Relaxed surfaces of Ag2TaSbO6 (Imm2)

Miller indices refer to the conventional cell with roughly a = 7.3 Å, b = 7.3 Å, c = 10.4 Å. A slab's termination, or an adsorbate's site, needn't be the most stable one. Unless it was free, the lattice is the bulk crystal's, which may come from another functional.

A (103) slab (16 Ag, 48 O, 8 Sb and 8 Ta atoms), relaxed in r2SCAN with the first 29 atoms held:
80
Lattice="7.3302 0 0 -3.6651 12.1295 0 0 0 27.3952" pbc="T T F"
Ta 1.842 3.384 11.924
Ta 5.488 3.384 11.924
O 0 7.461 11.853
Sb 0 9.448 11.91
Ag 3.665 9.081 11.998
O 0 11.451 11.964
O 2.241 1.552 12.488
O 5.089 1.552 12.488
O 0 3.104 12.516
O -1.448 9.268 13.231
O 1.448 9.268 13.231
Ag 2.1 6.777 13.299
Ag 5.23 6.777 13.299
Sb 3.665 0.636 13.478
O 2.241 4.111 13.698
O 5.089 4.111 13.698
Ag 0 0.8 13.817
O 3.665 10.287 14.428
O -1.448 11.859 14.455
O 1.448 11.859 14.455
O 3.665 1.941 14.977
Sb 3.665 3.928 15.034
Ta -1.842 9.994 15.047
Ta 1.842 9.994 15.047
Ag 0 3.562 15.122
O 3.665 5.932 15.088
O -2.241 8.162 15.612
O 2.241 8.162 15.612
O 0 9.714 15.64
Ag 5.425 0.727 7.649
O 5.396 2.856 7.666
O 0.254 1.398 7.865
O -0.036 8.845 8.035
O 1.828 10.847 8.038
O -1.799 10.913 8.35
O 3.653 8.74 8.49
O 0.014 4.877 8.705
Ta 1.736 9.151 8.745
Sb -0.281 3.006 8.785
Ta -1.78 9.132 8.814
Ag 3.584 2.898 8.856
Ag 1.845 0.66 9.111
O -1.549 7.156 9.442
O 1.535 7.185 9.422
O 1.494 2.677 9.851
Ag 4.466 0.421 10.197
Sb 0.007 6.219 10.244
O 6.015 2.386 10.258
Ag 3.656 6.516 10.255
O 1.442 9.695 10.526
O -1.528 9.573 10.627
O -1.373 5.128 11.177
O 1.39 5.168 11.221
O 3.663 3.627 11.269
O 5.226 3.708 16.319
Ag 5.864 1.087 16.36
O 2.255 3.72 16.431
Ag 1.62 1.47 16.456
Sb 3.678 7.234 16.577
Ag 0.143 7.431 16.806
O -2.315 10.742 16.764
O 2.313 10.774 16.785
O 2.205 6.282 17.392
O 5.183 6.351 17.581
Ta 5.489 4.392 18.042
O -0.03 4.927 18.036
O 3.641 8.541 18.076
O 0.084 0.511 18.232
Sb 3.69 10.576 18.195
Ta 1.882 4.805 18.636
O 3.798 4.497 18.89
Ag -1.542 8.193 18.924
O 5.93 2.769 18.977
Ag 0.052 10.436 19.105
O 1.443 2.955 19.205
O -2.095 10.329 19.437
O 2.175 10.283 19.474
Ag 1.786 8.108 19.563
Sb 0.056 1.75 19.795
O 1.616 5.986 19.989

A (100) slab (12 Ag, 36 O, 6 Sb and 6 Ta atoms), relaxed in r2SCAN with the first 24 atoms held:
60
Lattice="7.3302 0 0 0 10.3652 0 0 0 26.6563" pbc="T T F"
Ag 3.665 5.182 11.2
Sb 3.665 0.236 11.507
Sb 0 5.418 11.494
Ag 0 0 11.801
O 2.241 1.522 11.913
O 5.089 1.522 11.913
O 1.448 4.147 11.895
O 5.882 4.147 11.895
O 0 2.16 13.328
Ta 1.842 2.815 13.328
Ta 5.488 2.815 13.328
O 3.665 3.5 13.328
O 0 6.226 13.328
Ag 1.565 8.204 13.328
Ag 5.765 8.204 13.328
O 3.665 9.804 13.328
O 2.241 1.522 14.743
O 5.089 1.522 14.743
O 1.448 4.147 14.761
O 5.882 4.147 14.761
Ag 0 0 14.855
Sb 3.665 0.236 15.149
Sb 0 5.418 15.163
Ag 3.665 5.182 15.456
O 1.516 4.122 7.499
O 5.814 4.122 7.499
Ag 3.665 4.498 7.635
Sb 0 5.214 7.986
O 1.315 6.745 8.279
O 6.015 6.745 8.279
O 3.665 8.024 9.203
Ag 2.245 2.733 9.4
Ag 5.085 2.733 9.4
O 0 8.792 9.495
O 3.665 0.991 9.676
Ta 1.769 7.962 9.659
Ta 5.561 7.962 9.659
O 0 4.573 9.769
O 1.47 6.718 11.036
O 5.861 6.718 11.036
O 2.167 9.307 11.092
O 5.163 9.307 11.092
O 1.47 6.718 15.62
O 5.861 6.718 15.62
O 2.167 9.307 15.564
O 5.163 9.307 15.564
O 0 4.573 16.887
O 3.665 0.991 16.98
Ta 1.769 7.962 16.997
Ta 5.561 7.962 16.997
O 0 8.792 17.161
Ag 2.245 2.733 17.256
Ag 5.085 2.733 17.256
O 3.665 8.024 17.453
O 1.315 6.745 18.378
O 6.015 6.745 18.378
Sb 0 5.214 18.67
Ag 3.665 4.498 19.021
O 1.516 4.122 19.158
O 5.814 4.122 19.158

A (103) slab (16 Ag, 48 O, 8 Sb and 8 Ta atoms), relaxed in r2SCAN with the first 33 atoms held:
80
Lattice="7.3302 0 0 -3.6651 12.1295 0 0 0 26.7838" pbc="T T F"
O 0 7.461 11.123
Ta 1.842 3.384 11.193
Ta 5.488 3.384 11.193
Sb 0 9.448 11.18
O 0 11.451 11.233
Ag 3.665 9.081 11.268
O 2.241 1.552 11.758
O 5.089 1.552 11.758
O 0 3.104 11.786
O -1.448 9.268 12.5
O 1.448 9.268 12.5
Ag 2.1 6.777 12.569
Ag 5.23 6.777 12.569
Sb 3.665 0.636 12.747
O 2.241 4.111 12.967
O 5.089 4.111 12.967
Ag 0 0.8 13.086
O 3.665 10.287 13.698
O -1.448 11.859 13.725
O 1.448 11.859 13.725
O 3.665 1.941 14.246
Sb 3.665 3.928 14.303
Ta -1.842 9.994 14.317
Ta 1.842 9.994 14.317
Ag 0 3.562 14.391
O 3.665 5.932 14.357
O -2.241 8.162 14.882
O 2.241 8.162 14.882
O 0 9.714 14.909
O 2.217 3.748 15.624
O 5.113 3.748 15.624
Ag 1.565 1.258 15.693
Ag 5.765 1.258 15.693
O 0 2.103 6.702
Ag 1.354 0.426 6.999
Ag 5.976 0.426 6.999
O -1.722 10.665 7.241
O 1.722 10.665 7.241
O 0 8.619 7.364
O 3.665 8.66 7.824
O 0 4.925 7.978
Ta -1.755 9.03 8.064
Ta 1.755 9.03 8.064
Sb 0 3.083 8.311
O -1.593 7.086 8.748
O 1.593 7.086 8.748
O 1.509 2.534 9.299
O 5.822 2.534 9.299
Ag 3.665 0.878 9.486
Sb 0 6.232 9.542
Ag 3.665 6.369 9.644
O -1.474 9.615 9.826
O 1.474 9.615 9.826
O -1.358 5.143 10.492
O 1.358 5.143 10.492
O 3.665 3.65 10.599
Sb 3.665 7.213 15.793
O -2.311 10.736 16.074
O 2.311 10.736 16.074
Ag 0 7.632 16.28
O 2.166 6.278 16.613
O 5.164 6.278 16.613
O 0 4.511 16.882
O 3.665 8.417 17.363
Sb 3.665 10.437 17.475
Ag 3.665 1.914 17.587
Ta 1.797 4.628 17.578
Ta 5.533 4.628 17.578
O 0 0.321 17.674
O 3.665 4.249 17.964
O 1.495 2.68 18.291
O 5.836 2.68 18.291
Ag 0 10.15 18.286
Ag -1.767 7.87 18.733
Ag 1.767 7.87 18.733
O -2.109 10.015 18.712
O 2.109 10.015 18.712
O -1.479 5.823 18.981
O 1.479 5.823 18.981
Sb 0 1.702 19.092

A (011) slab (16 Ag, 48 O, 8 Sb and 8 Ta atoms), relaxed in r2SCAN with the first 28 atoms held:
80
Lattice="7.325 0 0 -0.0279 12.6711 0 0 0 26.8697" pbc="T T F"
Ag 6.57 4.653 11.223
Ag 2.894 10.989 11.223
Sb 1.083 1.493 11.554
Ta 4.729 1.495 11.552
Sb 2.901 4.649 11.554
Ta 1.053 7.83 11.552
Sb 4.732 7.829 11.554
Sb 6.549 10.985 11.554
O 2.908 0.911 11.974
O 1.428 3.396 12.014
O 4.321 3.363 11.974
O 6.557 7.246 11.974
O 0.644 9.699 11.974
O 5.076 9.732 12.014
O 5.187 1.231 13.435
O 1.511 7.567 13.435
O 0.708 1.246 13.469
O 2.926 5.098 13.469
O 4.356 7.581 13.469
O 6.575 11.434 13.469
Ta 6.573 0.433 14.561
Ta 2.896 6.769 14.561
Ag 2.897 0.788 14.682
Ag 1.346 3.443 14.652
Ag 4.421 3.435 14.682
Ag 6.545 7.123 14.682
Ag 0.745 9.77 14.682
Ag 4.995 9.779 14.652
O 6.296 8.838 7.096
O 2.787 0.939 7.344
Ag 6.559 3.323 7.721
O 4.464 3.436 7.668
O 1.3 3.549 7.677
Ag 2.006 11.771 7.84
O 1.408 9.869 8.319
Ta 2.814 2.439 8.428
Ta 6.955 9.067 8.692
Ag 0.872 5.381 8.836
Ag 3.361 9.222 8.882
Ag 4.822 5.062 8.993
Ag 4.472 11.975 8.956
O 2.867 4.303 9.617
O 0.57 7.6 9.578
O 5.191 8.22 9.637
O 6.354 10.686 9.589
O 4.188 1.71 9.703
O 1.536 1.789 9.694
O 4.4 5.924 11.085
O 2.892 8.364 11.146
O 6.573 2.052 11.207
O 0.705 12.231 11.184
O 1.492 5.935 11.278
O 5.108 12.263 11.269
O 1.375 5.788 15.548
O 6.859 2.181 15.581
O 2.516 8.561 15.561
O 0.738 12.098 15.604
O 4.143 6.345 15.876
O 5.353 12.511 15.915
O 5.078 3.916 16.877
O 4.512 10.031 16.86
O 2.981 0.21 17.073
O 6.526 6.429 17.158
Ag 2.949 2.607 17.256
Ag 6.622 8.945 17.282
Sb 6.501 2.609 17.424
Sb 1.033 5.843 17.433
Sb 2.99 8.863 17.407
Ta 1.097 12.133 17.412
O 0.556 3.93 17.747
Sb 4.783 12.098 17.76
O 0.607 1.237 17.913
Ta 4.673 5.759 17.879
O 1.384 7.747 17.916
O 2.025 10.44 17.968
O 6.778 11.35 17.978
O 2.749 5.241 18.084
O 5.192 1.472 18.218
O 4.192 7.681 18.319
O 5.41 5.13 19.33

A (101) slab (16 Ag, 48 O, 8 Sb and 8 Ta atoms), relaxed in r2SCAN with the first 32 atoms held:
80
Lattice="7.325 0 0 0.0104 12.6932 0 0 0 26.8759" pbc="T T F"
O 0.653 1.268 11.318
O 2.895 5.148 11.318
O 4.321 7.614 11.318
O 6.563 11.494 11.318
O 5.085 1.294 11.362
O 1.428 7.641 11.362
Ag 2.902 0.131 12.284
Ag 0.753 3.798 12.287
Ag 5.004 3.767 12.284
Ag 6.57 6.477 12.284
Ag 1.346 10.113 12.284
Ag 4.421 10.144 12.287
Sb 6.558 0.443 12.391
Sb 2.901 6.79 12.391
O 4.388 5.931 13.424
O 0.73 12.277 13.424
O 6.584 2.101 13.452
O 1.478 5.94 13.452
O 2.926 8.447 13.452
O 5.145 12.287 13.452
O 0.625 3.872 14.995
O 5.131 3.856 14.979
O 6.557 6.322 14.979
O 1.474 10.202 14.979
O 4.293 10.218 14.995
O 2.9 12.669 14.979
Ta 6.553 2.574 15.39
Ta 1.053 5.73 15.39
Sb 4.732 5.732 15.389
Ta 2.896 8.92 15.39
Sb 1.074 12.078 15.389
Ta 4.72 12.077 15.39
O 3.866 2.338 7.711
O 3.628 3.732 7.77
O 5.777 9.407 8.296
O 1.516 6.009 8.937
O 2.891 8.49 8.893
O 5.162 12.408 8.906
O 6.579 2.134 9.014
O 4.261 6.235 8.957
O 0.489 12.343 8.966
Ta 3.09 4.768 9.336
Sb 4.71 1.614 9.436
Ta 4.739 8.127 9.427
Ta 6.33 10.985 9.404
Ta 1.001 1.455 9.508
O 1.63 3.299 9.488
Sb 1.127 7.845 9.49
Ag 6.74 4.706 9.673
O 6.583 7.272 9.714
O 0.671 9.741 9.707
O 2.888 0.851 9.778
Ag 2.666 11.119 9.852
O 4.459 3.505 10.109
O 4.775 9.976 10.28
Ag 6.563 8.96 15.601
O 0.671 1.284 15.726
O 5.154 1.258 15.652
Ag 2.921 2.674 15.719
O 1.535 7.575 15.704
O 4.33 7.611 15.738
O 6.594 11.486 15.725
O 2.889 5.137 15.79
O 6.355 2.863 17.324
O 5.199 5.537 17.34
O 2.951 9.337 17.348
O 0.543 5.736 17.409
O 4.426 11.86 17.367
O 1.48 12.105 17.377
Ag 5.03 7.924 17.938
Ag 4.273 1.431 17.963
Ag 1.395 1.672 18.064
Ag 0.469 7.831 18.052
Ag 6.074 10.628 18.077
Sb 6.676 4.451 18.338
Sb 2.307 10.745 18.552
O 0.558 9.786 18.798
Ag 3.281 3.983 18.921
O 1.057 3.619 19.022
O 5.37 4.214 19.684

A (121) slab (16 Ag, 48 O, 8 Sb and 8 Ta atoms), relaxed in r2SCAN with the first 29 atoms held:
80
Lattice="7.325 0 0 -3.6398 12.1371 0 0 0 27.3832" pbc="T T F"
O -0.704 11.701 11.657
O 1.464 10.108 11.798
O -2.968 10.156 11.78
O 2.963 7.909 12.225
Ag -0.743 5.549 12.282
Ta -2.559 11.989 12.334
Sb 1.12 11.99 12.336
Ta 2.933 5.918 12.351
O 2.923 3.964 12.476
O 1.505 1.724 12.881
O 4.415 1.752 12.877
O 6.585 0.153 12.989
Ag -0.727 2.779 13.615
O 1.511 6.097 13.685
O 4.33 6.079 13.698
Sb 2.929 2.619 13.904
Ag 1.383 8.766 14.07
Ag 4.458 8.758 14.101
O -2.101 11.291 14.102
O 0.744 11.261 14.125
O -0.713 5.075 14.781
O 1.456 3.482 14.922
O 4.349 3.531 14.904
O 2.954 1.284 15.349
Ag 2.933 11.061 15.406
Sb 1.111 5.365 15.46
Ta 4.757 5.364 15.458
Ta -0.716 11.429 15.475
O -0.725 9.475 15.6
Sb -0.703 3.797 7.501
O 0.563 7.801 7.696
O 0.823 0.261 7.987
Ag 0.878 9.876 8.023
O 1.341 11.971 7.999
Ag 2.922 0.226 8.073
O 5.19 4.958 8.146
O 0.744 4.807 8.294
Ag -2.127 10.133 8.54
O 3.067 6.482 8.554
O 6.433 2.446 8.929
Ta 1.182 6.584 8.992
Ta 6.588 0.432 9.137
O 3.02 10.526 9.313
Sb 4.817 6.405 9.375
O 4.553 8.326 9.821
O -0.668 6.626 9.929
O 1.494 8.341 9.933
O 0.523 0.551 10.61
O 5.245 0.599 10.587
Sb 2.946 9.25 10.807
Ag -0.595 9.331 10.772
O 1.687 5.802 10.853
Ag 5.147 3.078 11.02
O 4.47 5.504 11.026
Ag 0.883 3.377 11.112
O 0.744 7.251 15.942
O 2.949 5.681 16.118
O -2.108 7.199 16.145
O 0.862 11.553 16.748
Ag 2.979 8.274 16.94
O -2.093 11.71 16.923
Ag 1.542 2.376 17.018
O 5.41 4.46 17.072
Sb -0.613 8.152 17.098
O 0.758 4.641 17.323
O 0.978 9.062 17.846
O -2.191 9.065 18.003
Ag 2.582 4.714 18.438
O -0.654 6.819 18.544
Ta 1.23 11.08 18.516
Ta -1.263 5.032 18.704
Sb -2.299 10.887 18.657
O 3.097 10.597 18.763
O 4.956 0.651 19.19
Ag 3.196 1.919 19.259
O -0.467 10.672 19.324
O 4.366 5.022 19.458
Ag 0.402 2.056 19.586
O 1.32 0.293 19.782
O -0.304 3.898 19.811

A (121) slab (16 Ag, 48 O, 8 Sb and 8 Ta atoms), relaxed in r2SCAN with the first 29 atoms held:
80
Lattice="7.325 0 0 -3.6398 12.1371 0 0 0 27.3832" pbc="T T F"
O -0.704 11.701 11.657
O 1.464 10.108 11.798
O -2.968 10.156 11.78
O 2.963 7.909 12.225
Ag -0.743 5.549 12.282
Ta -2.559 11.989 12.334
Sb 1.12 11.99 12.336
Ta 2.933 5.918 12.351
O 2.923 3.964 12.476
O 1.505 1.724 12.881
O 4.415 1.752 12.877
O 6.585 0.153 12.989
Ag -0.727 2.779 13.615
O 1.511 6.097 13.685
O 4.33 6.079 13.698
Sb 2.929 2.619 13.904
Ag 1.383 8.766 14.07
Ag 4.458 8.758 14.101
O -2.101 11.291 14.102
O 0.744 11.261 14.125
O -0.713 5.075 14.781
O 1.456 3.482 14.922
O 4.349 3.531 14.904
O 2.954 1.284 15.349
Ag 2.933 11.061 15.406
Sb 1.111 5.365 15.46
Ta 4.757 5.364 15.458
Ta -0.716 11.429 15.475
O -0.725 9.475 15.6
Sb -0.703 3.79 7.512
O 0.559 7.795 7.694
O 0.818 0.284 7.984
Ag 0.876 9.873 8.017
O 1.338 11.977 8.003
Ag 2.918 0.233 8.078
O 5.191 4.96 8.145
O 0.745 4.805 8.298
Ag -2.103 10.125 8.536
O 3.067 6.482 8.555
O 6.431 2.453 8.952
Ta 1.182 6.583 8.991
Ta 6.592 0.424 9.131
O 3.031 10.531 9.32
Sb 4.818 6.405 9.377
O 4.554 8.324 9.824
O -0.666 6.627 9.932
O 1.494 8.346 9.928
O 0.522 0.553 10.612
O 5.242 0.6 10.588
Sb 2.949 9.25 10.804
Ag -0.59 9.329 10.779
O 1.689 5.806 10.854
Ag 5.149 3.068 11.013
O 4.471 5.503 11.028
Ag 0.88 3.371 11.102
O 0.746 7.25 15.94
O 2.949 5.683 16.116
O -2.107 7.198 16.147
O 0.862 11.556 16.747
Ag 2.983 8.269 16.946
O -2.092 11.706 16.924
Ag 1.556 2.393 17.022
O 5.4 4.464 17.08
Sb -0.608 8.152 17.097
O 0.761 4.633 17.32
O 0.983 9.063 17.842
O -2.186 9.059 18.007
Ag 2.575 4.734 18.447
O -0.639 6.82 18.543
Ta 1.234 11.081 18.513
Ta -1.283 5.045 18.713
Sb -2.3 10.881 18.656
O 3.098 10.585 18.758
O 4.981 0.652 19.19
Ag 3.138 1.806 19.289
O -0.466 10.687 19.321
O 4.351 5.074 19.468
Ag 0.342 2.044 19.573
O 1.29 0.289 19.781
O -0.336 3.898 19.813

A (031) slab (20 Ag, 60 O, 10 Sb and 10 Ta atoms), relaxed in r2SCAN with the first 40 atoms held:
100
Lattice="7.311 0 0 3.6555 15.974 0 0 0 26.6541" pbc="T T F"
O 3.656 8.232 11.137
Ta 3.656 1.041 11.334
Sb 5.49 9.018 11.322
Sb 9.132 9.018 11.322
Ag 7.311 0.781 11.537
O 7.311 9.794 11.505
O 2.24 2.208 12.019
O 5.071 2.208 12.019
O 3.656 12.19 12.069
Ag 3.656 5.948 12.206
O 5.896 7.44 12.413
O 8.726 7.44 12.413
Ta 7.311 6.089 12.504
O 1.433 4.702 12.583
O 5.878 4.702 12.583
Ag 5.183 14.292 12.565
Ag 9.439 14.292 12.565
O 5.088 9.923 13.023
O 9.534 9.923 13.023
O 7.311 15.93 12.951
O 7.311 2.347 13.515
Sb 1.834 3.133 13.7
Sb 5.477 3.133 13.7
Ta 3.656 11.129 13.712
O 3.656 3.909 13.883
Ag 7.311 10.87 13.916
O 7.311 6.304 14.448
O 5.071 12.297 14.397
O 9.551 12.297 14.397
Ag 7.311 0.063 14.585
O 2.24 1.555 14.791
O 5.071 1.555 14.791
Ta 3.656 0.204 14.882
Ag 5.784 8.407 14.943
Ag 8.838 8.407 14.943
O 5.878 14.791 14.961
O 8.744 14.791 14.961
O 3.656 10.044 15.329
O 1.433 4.038 15.401
O 5.878 4.038 15.401
O 2.779 2.572 6.605
O 5.572 2.404 7.288
Ag 2.016 4.359 7.257
Ag 7.674 1.745 7.365
O 8.497 15.788 7.399
Ag 5.799 4.427 7.462
Ta 3.927 1.542 7.627
O 2.155 0.306 7.694
O 5.938 6.462 7.707
O 1.562 6.277 7.87
Ag 3.747 6.656 7.971
Ag 5.176 9.473 8.039
Ag 2.442 9.428 8.07
O 3.802 11.178 8.133
O 10.811 15.507 8.767
Ta 7.373 6.853 8.955
O 7.125 14.057 8.96
Sb 8.974 14.8 8.974
Sb 5.395 14.998 9.043
O 9.449 13.035 9.387
O 3.765 1.731 9.473
O 8.651 8.242 9.538
O 6.008 8.187 9.593
Ta 3.663 11.83 9.939
O 4.823 13.381 9.852
Ag 7.301 11.844 10.144
O 9.514 10.645 10.347
O 5.151 10.67 10.349
O 7.314 5.832 10.446
O 8.748 15.624 10.702
O 5.684 15.87 10.725
O 7.348 12.443 15.897
Ag 3.673 5.126 16.117
Sb 5.512 13.213 16.101
Sb 9.164 13.244 16.132
Ta 7.282 5.032 16.227
O 3.69 14.003 16.277
O 3.624 0.586 16.799
O 5.751 6.269 16.823
Ag 7.407 10.3 16.789
O 5.455 9.041 16.877
O 8.528 6.256 17.114
O 9.269 8.919 17.16
Ta 3.682 10.293 17.226
O 5.012 11.634 17.181
O 9.616 11.646 17.245
O 7.188 3.764 17.708
O 6.098 14.079 17.736
O 8.789 14.367 17.754
Ag 1.165 2.149 18.148
Sb 5.241 7.614 18.173
Ag 3.54 15.403 18.236
O 3.601 6.564 18.26
Ta 7.214 15.604 18.328
Ag 5.821 2.21 18.386
Sb 9.017 7.488 18.514
O 4.037 9.188 18.799
O 1.86 0.352 18.951
O 6.863 7.704 19.139
O 4.799 0.636 19.33
